Relaxed structures from a DFT study of an adlayer of NH on Ir(211)

They can include metastable forms and reference structures, such as a clean host or a free molecule. Learned potentials proposed many of the starting structures, and made any amorphous part.

A slab (H8Ir72N8), relaxed in rev-vdW-DF2 with the first 36 atoms held:
88
Lattice="10.5678 0 0 -2.1136 10.3543 0 0 0 25" pbc="T T F"
Ir 9.511 0.863 6
Ir 7.397 2.589 6
Ir 5.284 4.314 6
Ir 3.17 6.04 6
Ir 1.057 7.766 6
Ir -1.057 9.492 6
Ir 3.523 0 6.788
Ir 1.409 1.726 6.788
Ir -0.705 3.451 6.788
Ir 7.75 5.177 6.788
Ir 5.636 6.903 6.788
Ir 3.523 8.629 6.788
Ir 5.988 0.863 7.575
Ir 3.875 2.589 7.575
Ir 1.761 4.314 7.575
Ir -0.352 6.04 7.575
Ir 8.102 7.766 7.575
Ir 5.988 9.492 7.575
Ir 0 0 8.363
Ir 8.454 1.726 8.363
Ir 6.341 3.451 8.363
Ir 4.227 5.177 8.363
Ir 2.114 6.903 8.363
Ir 0 8.629 8.363
Ir 2.466 0.863 9.151
Ir 0.352 2.589 9.151
Ir 8.806 4.314 9.151
Ir 6.693 6.04 9.151
Ir 4.579 7.766 9.151
Ir 2.466 9.492 9.151
Ir 7.045 0 9.938
Ir 4.932 1.726 9.938
Ir 2.818 3.451 9.938
Ir 0.705 5.177 9.938
Ir -1.409 6.903 9.938
Ir 7.045 8.629 9.938
Ir 9.506 0.853 10.704
Ir 7.389 2.577 10.712
Ir 5.279 4.303 10.708
Ir 3.163 6.038 10.703
Ir 1.056 7.755 10.702
Ir -1.074 9.485 10.701
Ir 7.747 5.172 11.444
Ir 1.404 1.721 11.463
Ir 9.866 3.414 11.545
Ir 5.619 6.886 11.491
Ir 3.52 8.63 11.453
Ir 1.392 10.338 11.48
Ir 5.98 0.872 12.28
Ir 3.88 2.584 12.308
Ir 1.781 4.344 12.258
Ir -0.358 6.033 12.299
Ir 8.109 7.759 12.273
Ir 6.001 9.506 12.282
Ir -0.009 8.622 13.049
Ir 8.441 1.709 13.077
Ir 4.206 5.166 13.062
Ir 8.418 10.331 13.145
Ir 6.307 3.419 13.199
Ir 2.098 6.865 13.162
Ir 2.497 0.811 13.832
Ir 8.754 4.314 13.83
Ir 6.667 6.036 13.826
Ir 2.438 9.51 13.826
Ir 4.623 7.783 13.862
Ir 0.3 2.589 13.976
Ir 0.649 5.182 14.636
Ir 6.965 8.596 14.618
Ir 5.026 10.343 14.618
Ir 4.933 1.681 14.744
Ir 2.832 3.485 14.657
Ir -1.286 7.032 14.714
N 0.742 0.791 14.801
N 2.839 7.797 14.799
N 7.02 4.352 14.854
N 1.081 3.517 15.644
H 0.488 0.482 15.745
H 2.559 7.514 15.746
H 6.73 4.077 15.798
N 6.276 0.966 15.981
N 4.068 2.889 16.016
N 0.038 6.406 16.046
N 8.216 8.108 15.953
H 0.878 3.271 16.621
H 6.495 1.263 16.938
H 3.865 2.667 17
H -0.282 6.05 16.959
H 8.337 8.269 16.958

A slab (H8Ir72N8), relaxed in rev-vdW-DF2 with the first 36 atoms held:
88
Lattice="10.5678 0 0 -2.1136 10.3543 0 0 0 25" pbc="T T F"
Ir 9.511 0.863 6
Ir 7.397 2.589 6
Ir 5.284 4.314 6
Ir 3.17 6.04 6
Ir 1.057 7.766 6
Ir -1.057 9.492 6
Ir 3.523 0 6.788
Ir 1.409 1.726 6.788
Ir -0.705 3.451 6.788
Ir 7.75 5.177 6.788
Ir 5.636 6.903 6.788
Ir 3.523 8.629 6.788
Ir 5.988 0.863 7.575
Ir 3.875 2.589 7.575
Ir 1.761 4.314 7.575
Ir -0.352 6.04 7.575
Ir 8.102 7.766 7.575
Ir 5.988 9.492 7.575
Ir 0 0 8.363
Ir 8.454 1.726 8.363
Ir 6.341 3.451 8.363
Ir 4.227 5.177 8.363
Ir 2.114 6.903 8.363
Ir 0 8.629 8.363
Ir 2.466 0.863 9.151
Ir 0.352 2.589 9.151
Ir 8.806 4.314 9.151
Ir 6.693 6.04 9.151
Ir 4.579 7.766 9.151
Ir 2.466 9.492 9.151
Ir 7.045 0 9.938
Ir 4.932 1.726 9.938
Ir 2.818 3.451 9.938
Ir 0.705 5.177 9.938
Ir -1.409 6.903 9.938
Ir 7.045 8.629 9.938
Ir 9.505 0.851 10.717
Ir 7.381 2.583 10.705
Ir 5.277 4.301 10.712
Ir 3.154 6.036 10.699
Ir 1.052 7.752 10.714
Ir -1.072 9.484 10.706
Ir 3.52 8.628 11.449
Ir 1.407 1.716 11.453
Ir 9.844 3.423 11.494
Ir 7.745 5.174 11.455
Ir 5.614 6.879 11.486
Ir 1.393 10.329 11.493
Ir 5.984 0.859 12.3
Ir 3.886 2.584 12.284
Ir 1.77 4.324 12.263
Ir -0.348 6.043 12.277
Ir 8.095 7.769 12.294
Ir 5.994 9.492 12.306
Ir 8.431 1.712 13.054
Ir 4.21 5.171 13.059
Ir -0.02 8.608 13.068
Ir 6.302 3.417 13.201
Ir 2.102 6.882 13.184
Ir 8.422 10.335 13.171
Ir 2.466 0.835 13.829
Ir 8.793 4.279 13.839
Ir 6.677 6.067 13.816
Ir 4.585 7.737 13.829
Ir 2.456 9.509 13.821
Ir 0.366 2.667 13.856
Ir 2.797 3.562 14.619
Ir 0.717 5.108 14.629
Ir 7.063 0.118 14.707
Ir 4.917 1.671 14.723
Ir -1.371 6.995 14.697
Ir 7.074 8.571 14.718
N 0.707 0.927 14.807
N 7.05 4.372 14.83
N 2.845 7.813 14.834
H 0.423 0.671 15.758
H 6.809 4.128 15.796
H 2.605 7.535 15.791
N 4.011 2.942 15.919
N -0.003 6.29 15.919
N 6.372 9.931 15.906
N 5.963 0.834 16.175
N 8.069 7.674 16.172
H 6.41 1.434 16.889
H 4.075 3.005 16.941
H -0.06 6.255 16.942
H 8.514 8.265 16.894
H 6.279 9.838 16.925

A slab (H8Ir72N8), relaxed in rev-vdW-DF2 with the first 36 atoms held:
88
Lattice="10.5678 0 0 -2.1136 10.3543 0 0 0 25" pbc="T T F"
Ir 9.511 0.863 6
Ir 7.397 2.589 6
Ir 5.284 4.314 6
Ir 3.17 6.04 6
Ir 1.057 7.766 6
Ir -1.057 9.492 6
Ir 3.523 0 6.788
Ir 1.409 1.726 6.788
Ir -0.705 3.451 6.788
Ir 7.75 5.177 6.788
Ir 5.636 6.903 6.788
Ir 3.523 8.629 6.788
Ir 5.988 0.863 7.575
Ir 3.875 2.589 7.575
Ir 1.761 4.314 7.575
Ir -0.352 6.04 7.575
Ir 8.102 7.766 7.575
Ir 5.988 9.492 7.575
Ir 0 0 8.363
Ir 8.454 1.726 8.363
Ir 6.341 3.451 8.363
Ir 4.227 5.177 8.363
Ir 2.114 6.903 8.363
Ir 0 8.629 8.363
Ir 2.466 0.863 9.151
Ir 0.352 2.589 9.151
Ir 8.806 4.314 9.151
Ir 6.693 6.04 9.151
Ir 4.579 7.766 9.151
Ir 2.466 9.492 9.151
Ir 7.045 0 9.938
Ir 4.932 1.726 9.938
Ir 2.818 3.451 9.938
Ir 0.705 5.177 9.938
Ir -1.409 6.903 9.938
Ir 7.045 8.629 9.938
Ir 9.505 0.856 10.707
Ir 7.384 2.579 10.698
Ir 5.277 4.308 10.712
Ir 3.158 6.035 10.702
Ir 1.053 7.754 10.711
Ir -1.064 9.492 10.702
Ir 1.414 1.721 11.449
Ir 3.52 8.628 11.443
Ir 9.851 3.425 11.488
Ir 7.742 5.168 11.466
Ir 5.639 6.861 11.538
Ir 1.402 10.338 11.485
Ir 5.984 0.86 12.299
Ir 3.883 2.586 12.285
Ir 1.772 4.32 12.262
Ir -0.353 6.048 12.273
Ir 8.116 7.795 12.257
Ir 5.993 9.482 12.292
Ir 8.432 1.706 13.05
Ir 4.202 5.173 13.071
Ir -0.018 8.617 13.077
Ir 6.296 3.415 13.153
Ir 2.077 6.874 13.195
Ir 8.428 10.336 13.156
Ir 2.463 0.834 13.829
Ir 8.814 4.252 13.835
Ir 4.526 7.75 13.823
Ir 2.45 9.514 13.818
Ir 0.371 2.655 13.859
Ir 6.64 6.056 13.979
Ir 2.792 3.56 14.629
Ir 6.997 8.633 14.623
Ir 7.107 0.132 14.725
Ir 4.926 1.656 14.716
Ir 0.715 5.097 14.651
Ir -1.369 6.945 14.653
N 0.702 0.91 14.801
N 7.058 4.258 14.8
N 2.794 7.82 14.845
N 7.444 6.974 15.648
H 0.405 0.63 15.744
H 6.797 3.967 15.749
H 2.536 7.544 15.799
N 4.032 2.94 15.91
N -0.12 6.197 15.963
N 6.406 9.919 15.971
N 5.964 0.808 16.174
H 7.227 6.711 16.617
H 6.393 1.399 16.906
H 4.052 2.958 16.935
H 6.159 9.66 16.935
H -0.286 6.006 16.958

A slab (H12Ir72N12), relaxed in rev-vdW-DF2 with the first 36 atoms held:
96
Lattice="10.5678 0 0 -2.1136 10.3543 0 0 0 25" pbc="T T F"
Ir 9.511 0.863 6
Ir 7.397 2.589 6
Ir 5.284 4.314 6
Ir 3.17 6.04 6
Ir 1.057 7.766 6
Ir -1.057 9.492 6
Ir 3.523 0 6.788
Ir 1.409 1.726 6.788
Ir -0.705 3.451 6.788
Ir 7.75 5.177 6.788
Ir 5.636 6.903 6.788
Ir 3.523 8.629 6.788
Ir 5.988 0.863 7.575
Ir 3.875 2.589 7.575
Ir 1.761 4.314 7.575
Ir -0.352 6.04 7.575
Ir 8.102 7.766 7.575
Ir 5.988 9.492 7.575
Ir 0 0 8.363
Ir 8.454 1.726 8.363
Ir 6.341 3.451 8.363
Ir 4.227 5.177 8.363
Ir 2.114 6.903 8.363
Ir 0 8.629 8.363
Ir 2.466 0.863 9.151
Ir 0.352 2.589 9.151
Ir 8.806 4.314 9.151
Ir 6.693 6.04 9.151
Ir 4.579 7.766 9.151
Ir 2.466 9.492 9.151
Ir 7.045 0 9.938
Ir 4.932 1.726 9.938
Ir 2.818 3.451 9.938
Ir 0.705 5.177 9.938
Ir -1.409 6.903 9.938
Ir 7.045 8.629 9.938
Ir 9.5 0.859 10.704
Ir 7.397 2.575 10.692
Ir 5.278 4.314 10.699
Ir 3.166 6.031 10.709
Ir 1.056 7.756 10.714
Ir -1.055 9.486 10.712
Ir 3.532 0.012 11.448
Ir 1.402 1.724 11.454
Ir 9.852 3.45 11.468
Ir 7.739 5.164 11.49
Ir 5.634 6.887 11.476
Ir 3.529 8.617 11.463
Ir 5.972 0.844 12.298
Ir 3.863 2.575 12.31
Ir 1.748 4.3 12.306
Ir -0.353 6.05 12.302
Ir 8.104 7.771 12.278
Ir 5.981 9.464 12.331
Ir 6.321 3.418 13.026
Ir 8.393 1.682 13.098
Ir 4.207 5.116 13.101
Ir 2.075 6.849 13.117
Ir -0.044 8.576 13.128
Ir 8.416 10.304 13.109
Ir 0.351 2.619 13.844
Ir 2.497 0.888 13.937
Ir 8.78 4.299 13.894
Ir 6.729 6.023 13.87
Ir 2.494 9.523 13.859
Ir 4.641 7.754 13.981
Ir 7.027 0.086 14.73
N 0.686 0.875 14.743
Ir 5.023 1.84 14.718
Ir 2.824 3.483 14.722
Ir 0.793 5.166 14.733
Ir 7.009 8.777 14.742
N 9.123 2.551 14.752
N 4.966 5.931 14.77
Ir -1.338 6.891 14.78
N 2.815 7.764 14.752
N 0.709 9.46 14.759
N 7.946 5.395 15.354
H 0.345 0.626 15.681
H 8.954 2.115 15.674
H 4.782 5.479 15.682
H 2.439 7.499 15.676
H 0.545 9.094 15.708
N 4.398 3.292 15.93
N 8.385 8.213 15.93
N 0.276 6.644 15.978
N 6.486 10.284 15.975
N 5.956 0.901 16.166
N 1.69 4.179 16.181
H 7.644 5.057 16.278
H 8.758 8.66 16.777
H 6.443 1.457 16.888
H 4.168 2.967 16.883
H 2.146 4.72 16.937
H 0.019 6.28 16.911
H 6.186 9.912 16.893

A slab (H12Ir72N12), relaxed in rev-vdW-DF2 with the first 36 atoms held:
96
Lattice="10.5678 0 0 -2.1136 10.3543 0 0 0 25" pbc="T T F"
Ir 9.511 0.863 6
Ir 7.397 2.589 6
Ir 5.284 4.314 6
Ir 3.17 6.04 6
Ir 1.057 7.766 6
Ir -1.057 9.492 6
Ir 3.523 0 6.788
Ir 1.409 1.726 6.788
Ir -0.705 3.451 6.788
Ir 7.75 5.177 6.788
Ir 5.636 6.903 6.788
Ir 3.523 8.629 6.788
Ir 5.988 0.863 7.575
Ir 3.875 2.589 7.575
Ir 1.761 4.314 7.575
Ir -0.352 6.04 7.575
Ir 8.102 7.766 7.575
Ir 5.988 9.492 7.575
Ir 0 0 8.363
Ir 8.454 1.726 8.363
Ir 6.341 3.451 8.363
Ir 4.227 5.177 8.363
Ir 2.114 6.903 8.363
Ir 0 8.629 8.363
Ir 2.466 0.863 9.151
Ir 0.352 2.589 9.151
Ir 8.806 4.314 9.151
Ir 6.693 6.04 9.151
Ir 4.579 7.766 9.151
Ir 2.466 9.492 9.151
Ir 7.045 0 9.938
Ir 4.932 1.726 9.938
Ir 2.818 3.451 9.938
Ir 0.705 5.177 9.938
Ir -1.409 6.903 9.938
Ir 7.045 8.629 9.938
Ir 9.5 0.855 10.715
Ir 7.4 2.574 10.701
Ir 5.269 4.313 10.701
Ir 3.166 6.027 10.701
Ir 1.049 7.759 10.708
Ir -1.055 9.483 10.714
Ir 3.535 0.004 11.467
Ir 1.41 1.716 11.463
Ir -0.699 3.468 11.457
Ir 7.733 5.169 11.493
Ir 5.628 6.894 11.482
Ir 3.522 8.605 11.496
Ir 5.988 0.861 12.268
Ir 3.867 2.562 12.323
Ir 1.744 4.298 12.301
Ir -0.362 6.052 12.295
Ir 8.103 7.773 12.277
Ir 5.991 9.488 12.313
Ir 6.318 3.424 13.019
Ir 2.095 6.863 13.034
Ir 8.397 1.685 13.11
Ir 4.192 5.13 13.107
Ir -0.023 8.573 13.118
Ir 8.421 10.307 13.117
Ir 0.349 2.619 13.845
Ir 8.773 4.283 13.895
Ir 6.687 6.011 13.881
Ir 4.586 7.697 13.947
Ir 2.497 9.45 13.858
Ir 2.55 0.854 13.988
N 0.717 0.876 14.748
Ir 4.964 1.968 14.738
Ir 2.797 3.501 14.718
Ir 0.816 5.254 14.718
Ir -1.361 6.879 14.746
Ir 7.04 8.724 14.725
Ir 7.042 0.05 14.755
N 9.123 2.536 14.768
N 4.921 5.92 14.801
N 0.741 9.376 14.785
N 7.931 5.383 15.342
N 3.717 8.85 15.349
H 0.347 0.622 15.675
H 8.975 2.106 15.696
H 4.748 5.402 15.689
H 0.583 8.924 15.702
N 6.239 1.337 15.989
N 4.362 3.43 15.974
N 0.246 6.702 15.956
N 8.348 8.136 15.984
N 6.55 10.234 15.961
N 1.702 4.279 16.165
H 7.649 5.07 16.28
H 3.402 8.557 16.283
H 6.725 1.853 16.734
H -1.725 8.715 16.675
H 4.089 3.03 16.889
H 2.197 4.822 16.892
H 0 6.328 16.888
H 6.278 9.836 16.878

A slab (H12Ir72N12), relaxed in rev-vdW-DF2 with the first 36 atoms held:
96
Lattice="10.5678 0 0 -2.1136 10.3543 0 0 0 25" pbc="T T F"
Ir 9.511 0.863 6
Ir 7.397 2.589 6
Ir 5.284 4.314 6
Ir 3.17 6.04 6
Ir 1.057 7.766 6
Ir -1.057 9.492 6
Ir 3.523 0 6.788
Ir 1.409 1.726 6.788
Ir -0.705 3.451 6.788
Ir 7.75 5.177 6.788
Ir 5.636 6.903 6.788
Ir 3.523 8.629 6.788
Ir 5.988 0.863 7.575
Ir 3.875 2.589 7.575
Ir 1.761 4.314 7.575
Ir -0.352 6.04 7.575
Ir 8.102 7.766 7.575
Ir 5.988 9.492 7.575
Ir 0 0 8.363
Ir 8.454 1.726 8.363
Ir 6.341 3.451 8.363
Ir 4.227 5.177 8.363
Ir 2.114 6.903 8.363
Ir 0 8.629 8.363
Ir 2.466 0.863 9.151
Ir 0.352 2.589 9.151
Ir 8.806 4.314 9.151
Ir 6.693 6.04 9.151
Ir 4.579 7.766 9.151
Ir 2.466 9.492 9.151
Ir 7.045 0 9.938
Ir 4.932 1.726 9.938
Ir 2.818 3.451 9.938
Ir 0.705 5.177 9.938
Ir -1.409 6.903 9.938
Ir 7.045 8.629 9.938
Ir 9.507 0.858 10.706
Ir 7.395 2.586 10.703
Ir 5.28 4.309 10.706
Ir 3.168 6.037 10.703
Ir 1.052 7.76 10.706
Ir -1.059 9.489 10.703
Ir 1.404 1.722 11.457
Ir 9.86 3.445 11.457
Ir 7.745 5.173 11.457
Ir 5.633 6.897 11.457
Ir 3.517 8.624 11.457
Ir 1.406 10.349 11.457
Ir 5.979 0.851 12.323
Ir 3.859 2.569 12.299
Ir 1.751 4.302 12.323
Ir -0.368 6.021 12.299
Ir 8.092 7.754 12.323
Ir 5.973 9.472 12.299
Ir 8.41 1.669 13.106
Ir 6.294 3.396 13.106
Ir 4.183 5.12 13.106
Ir 2.067 6.848 13.106
Ir -0.044 8.572 13.106
Ir 8.407 10.299 13.106
Ir 2.495 0.898 13.857
Ir 0.375 2.616 13.939
Ir 8.835 4.35 13.857
Ir 6.716 6.068 13.939
Ir 4.609 7.801 13.857
Ir 2.488 9.519 13.939
Ir 7.097 0.024 14.738
N 0.709 0.834 14.743
Ir 4.946 1.782 14.738
N 9.129 2.587 14.743
Ir 2.87 3.476 14.738
N 7.05 4.286 14.743
Ir 0.718 5.233 14.738
N 4.903 6.039 14.743
Ir -1.357 6.928 14.738
N 2.823 7.737 14.743
Ir 7.059 8.685 14.738
N 0.675 9.49 14.743
H 0.531 0.439 15.678
H 8.778 2.334 15.678
H 6.871 3.893 15.679
H 4.553 5.785 15.679
H 2.645 7.343 15.678
H 0.324 9.236 15.678
N 6.534 1.531 15.937
N 2.307 4.982 15.937
N 8.649 8.435 15.936
N 3.841 2.547 16.179
N -0.386 5.999 16.179
N 5.955 9.45 16.179
H 6.278 1.218 16.887
H 4.29 3.097 16.93
H 2.051 4.668 16.887
H 0.063 6.549 16.93
H 8.393 8.122 16.887
H 6.404 10 16.931

A slab (H12Ir72N12), relaxed in rev-vdW-DF2 with the first 36 atoms held:
96
Lattice="10.5678 0 0 -2.1136 10.3543 0 0 0 25" pbc="T T F"
Ir 9.511 0.863 6
Ir 7.397 2.589 6
Ir 5.284 4.314 6
Ir 3.17 6.04 6
Ir 1.057 7.766 6
Ir -1.057 9.492 6
Ir 3.523 0 6.788
Ir 1.409 1.726 6.788
Ir -0.705 3.451 6.788
Ir 7.75 5.177 6.788
Ir 5.636 6.903 6.788
Ir 3.523 8.629 6.788
Ir 5.988 0.863 7.575
Ir 3.875 2.589 7.575
Ir 1.761 4.314 7.575
Ir -0.352 6.04 7.575
Ir 8.102 7.766 7.575
Ir 5.988 9.492 7.575
Ir 0 0 8.363
Ir 8.454 1.726 8.363
Ir 6.341 3.451 8.363
Ir 4.227 5.177 8.363
Ir 2.114 6.903 8.363
Ir 0 8.629 8.363
Ir 2.466 0.863 9.151
Ir 0.352 2.589 9.151
Ir 8.806 4.314 9.151
Ir 6.693 6.04 9.151
Ir 4.579 7.766 9.151
Ir 2.466 9.492 9.151
Ir 7.045 0 9.938
Ir 4.932 1.726 9.938
Ir 2.818 3.451 9.938
Ir 0.705 5.177 9.938
Ir -1.409 6.903 9.938
Ir 7.045 8.629 9.938
Ir 9.512 0.857 10.699
Ir 7.385 2.586 10.692
Ir 5.283 4.303 10.704
Ir 3.165 6.041 10.712
Ir 1.048 7.763 10.714
Ir -1.064 9.486 10.709
Ir 3.533 8.64 11.449
Ir 3.511 0.005 11.463
Ir 1.395 1.721 11.477
Ir 9.853 3.439 11.49
Ir 7.751 5.166 11.468
Ir 5.636 6.896 11.454
Ir 5.974 0.843 12.297
Ir 3.85 2.577 12.331
Ir 1.767 4.318 12.277
Ir -0.342 6.042 12.303
Ir 8.091 7.75 12.306
Ir 5.978 9.478 12.311
Ir 8.426 1.701 13.026
Ir 6.311 3.384 13.097
Ir 4.187 5.132 13.108
Ir 2.072 6.85 13.127
Ir -0.044 8.581 13.116
Ir 8.399 10.323 13.101
Ir 6.724 6.046 13.843
Ir 0.329 2.621 13.87
Ir 8.798 4.287 13.894
Ir 4.599 7.802 13.938
Ir 2.492 9.527 13.859
Ir 2.443 0.921 13.98
Ir 7.14 0.114 14.719
Ir 5.02 1.727 14.73
Ir 2.971 3.446 14.741
N 4.949 6.024 14.743
Ir 9.131 6.988 14.732
Ir 7.076 8.642 14.722
N 0.592 0.876 14.771
N 7.017 4.273 14.751
Ir 0.678 5.245 14.78
N 2.786 7.765 14.76
N 0.704 9.488 14.752
N -0.53 3.688 15.354
H 0.187 0.606 15.683
H 6.62 4.023 15.673
H 4.772 5.638 15.681
H 2.46 7.529 15.708
H 0.52 9.065 15.675
N 2.142 4.678 15.93
N 6.573 10.144 15.931
N 4.555 3.241 15.973
N 0.117 6.78 15.977
N 6.034 0.841 16.166
N 7.987 7.672 16.181
H 9.767 3.327 16.279
H 2.504 5.129 16.779
H 6.481 1.43 16.888
H 4.252 2.875 16.892
H -0.19 6.456 16.911
H 8.426 8.227 16.935
H 6.3 9.854 16.884

A slab (H14Ir72N14), relaxed in rev-vdW-DF2 with the first 36 atoms held:
100
Lattice="10.5678 0 0 -2.1136 10.3543 0 0 0 25" pbc="T T F"
Ir 9.511 0.863 6
Ir 7.397 2.589 6
Ir 5.284 4.314 6
Ir 3.17 6.04 6
Ir 1.057 7.766 6
Ir -1.057 9.492 6
Ir 3.523 0 6.788
Ir 1.409 1.726 6.788
Ir -0.705 3.451 6.788
Ir 7.75 5.177 6.788
Ir 5.636 6.903 6.788
Ir 3.523 8.629 6.788
Ir 5.988 0.863 7.575
Ir 3.875 2.589 7.575
Ir 1.761 4.314 7.575
Ir -0.352 6.04 7.575
Ir 8.102 7.766 7.575
Ir 5.988 9.492 7.575
Ir 0 0 8.363
Ir 8.454 1.726 8.363
Ir 6.341 3.451 8.363
Ir 4.227 5.177 8.363
Ir 2.114 6.903 8.363
Ir 0 8.629 8.363
Ir 2.466 0.863 9.151
Ir 0.352 2.589 9.151
Ir 8.806 4.314 9.151
Ir 6.693 6.04 9.151
Ir 4.579 7.766 9.151
Ir 2.466 9.492 9.151
Ir 7.045 0 9.938
Ir 4.932 1.726 9.938
Ir 2.818 3.451 9.938
Ir 0.705 5.177 9.938
Ir -1.409 6.903 9.938
Ir 7.045 8.629 9.938
Ir 9.509 0.858 10.684
Ir 7.396 2.577 10.723
Ir 5.284 4.313 10.712
Ir 3.168 6.035 10.684
Ir 1.055 7.754 10.722
Ir -1.057 9.491 10.712
Ir 1.417 1.729 11.482
Ir 9.857 3.455 11.495
Ir 7.751 5.171 11.473
Ir 5.644 6.906 11.482
Ir 3.517 8.633 11.495
Ir 1.411 10.348 11.473
Ir 5.993 0.866 12.289
Ir 3.878 2.611 12.281
Ir 1.756 4.305 12.275
Ir -0.347 6.043 12.289
Ir 8.106 7.788 12.281
Ir 5.983 9.483 12.275
Ir 8.386 1.684 13.122
Ir 6.315 3.432 13.097
Ir 4.207 5.124 13.091
Ir 2.045 6.861 13.122
Ir -0.025 8.609 13.097
Ir 8.434 10.302 13.092
Ir 2.485 0.849 13.869
Ir 8.757 4.3 13.891
Ir 6.712 6.026 13.869
Ir 2.416 9.477 13.89
Ir 0.41 2.612 14.031
Ir 4.637 7.789 14.031
N 9.753 1.143 14.456
N 3.412 6.321 14.456
Ir 5.011 1.813 14.717
Ir -1.33 6.99 14.717
Ir 6.969 0.07 14.756
Ir 2.938 3.446 14.758
N 6.958 4.288 14.794
Ir 0.628 5.247 14.756
Ir 7.165 8.623 14.758
N 0.617 9.466 14.794
H 9.456 0.78 15.429
N 1.745 1.928 15.39
N -0.579 3.747 15.357
H 3.115 5.957 15.429
N 5.972 7.105 15.39
N 3.648 8.925 15.357
H 6.491 4.041 15.689
H 0.15 9.218 15.689
N 4.542 3.301 15.963
N 2.162 4.843 16.001
N 8.769 8.479 15.963
N 6.389 10.019 16.001
N 6.067 1.105 16.21
N -0.273 6.283 16.21
H 1.471 1.552 16.31
H 9.736 3.504 16.326
H 5.698 6.73 16.31
H 3.396 8.682 16.325
H 6.682 1.794 16.678
H 0.342 6.971 16.677
H 4.293 2.913 16.89
H 1.874 4.505 16.932
H 8.52 8.09 16.89
H 6.101 9.681 16.932

A slab (H14Ir72N14), relaxed in rev-vdW-DF2 with the first 36 atoms held:
100
Lattice="10.5678 0 0 -2.1136 10.3543 0 0 0 25" pbc="T T F"
Ir 9.511 0.863 6
Ir 7.397 2.589 6
Ir 5.284 4.314 6
Ir 3.17 6.04 6
Ir 1.057 7.766 6
Ir -1.057 9.492 6
Ir 3.523 0 6.788
Ir 1.409 1.726 6.788
Ir -0.705 3.451 6.788
Ir 7.75 5.177 6.788
Ir 5.636 6.903 6.788
Ir 3.523 8.629 6.788
Ir 5.988 0.863 7.575
Ir 3.875 2.589 7.575
Ir 1.761 4.314 7.575
Ir -0.352 6.04 7.575
Ir 8.102 7.766 7.575
Ir 5.988 9.492 7.575
Ir 0 0 8.363
Ir 8.454 1.726 8.363
Ir 6.341 3.451 8.363
Ir 4.227 5.177 8.363
Ir 2.114 6.903 8.363
Ir 0 8.629 8.363
Ir 2.466 0.863 9.151
Ir 0.352 2.589 9.151
Ir 8.806 4.314 9.151
Ir 6.693 6.04 9.151
Ir 4.579 7.766 9.151
Ir 2.466 9.492 9.151
Ir 7.045 0 9.938
Ir 4.932 1.726 9.938
Ir 2.818 3.451 9.938
Ir 0.705 5.177 9.938
Ir -1.409 6.903 9.938
Ir 7.045 8.629 9.938
Ir 9.508 0.859 10.676
Ir 7.388 2.59 10.703
Ir 5.283 4.31 10.714
Ir 3.168 6.037 10.696
Ir 1.052 7.764 10.714
Ir -1.053 9.482 10.703
Ir 1.419 1.732 11.473
Ir -0.701 3.462 11.473
Ir 7.744 5.182 11.468
Ir 5.645 6.903 11.488
Ir 3.521 8.637 11.488
Ir 1.415 10.35 11.467
Ir 6.011 0.862 12.303
Ir 3.877 2.613 12.289
Ir 1.762 4.316 12.272
Ir -0.328 6.047 12.289
Ir 8.097 7.788 12.303
Ir 5.981 9.482 12.259
Ir 8.44 1.671 13.098
Ir 6.318 3.412 13.096
Ir -0.034 8.599 13.096
Ir 8.403 10.329 13.098
Ir 4.191 5.15 13.169
Ir 2.094 6.862 13.169
Ir 2.454 0.815 13.842
Ir 8.763 4.294 13.842
Ir 6.713 5.954 13.908
Ir 2.378 9.494 13.908
Ir 0.309 2.537 13.954
Ir 4.596 7.786 13.972
N 9.673 1.061 14.535
N 3.4 6.32 14.56
Ir 4.982 1.795 14.705
Ir 2.87 3.389 14.745
Ir 0.632 5.216 14.745
Ir -1.351 6.966 14.705
Ir 7.049 0.099 14.776
N 7.026 4.191 14.802
Ir 7.141 8.652 14.776
N 0.589 9.448 14.802
N 1.647 1.88 15.311
N -0.601 3.716 15.312
N 5.956 7.115 15.338
N 3.666 8.984 15.338
H 6.886 3.667 15.691
H 0.104 9.206 15.692
N 6.542 1.655 15.94
N 8.766 8.466 15.94
N 2.121 4.755 16.083
N 4.064 2.678 16.196
H 2.772 5.553 16.166
N -0.303 6.243 16.196
N 6.285 9.855 16.204
H 1.439 1.529 16.257
H 9.664 3.441 16.258
H 5.66 6.782 16.268
H 3.399 8.628 16.268
H 9.024 0.267 16.477
H 4.63 3.411 16.659
H 0.303 6.945 16.658
H 6.21 1.336 16.869
H 8.519 8.077 16.868
H 1.814 4.38 16.988
H 5.894 9.376 17.023
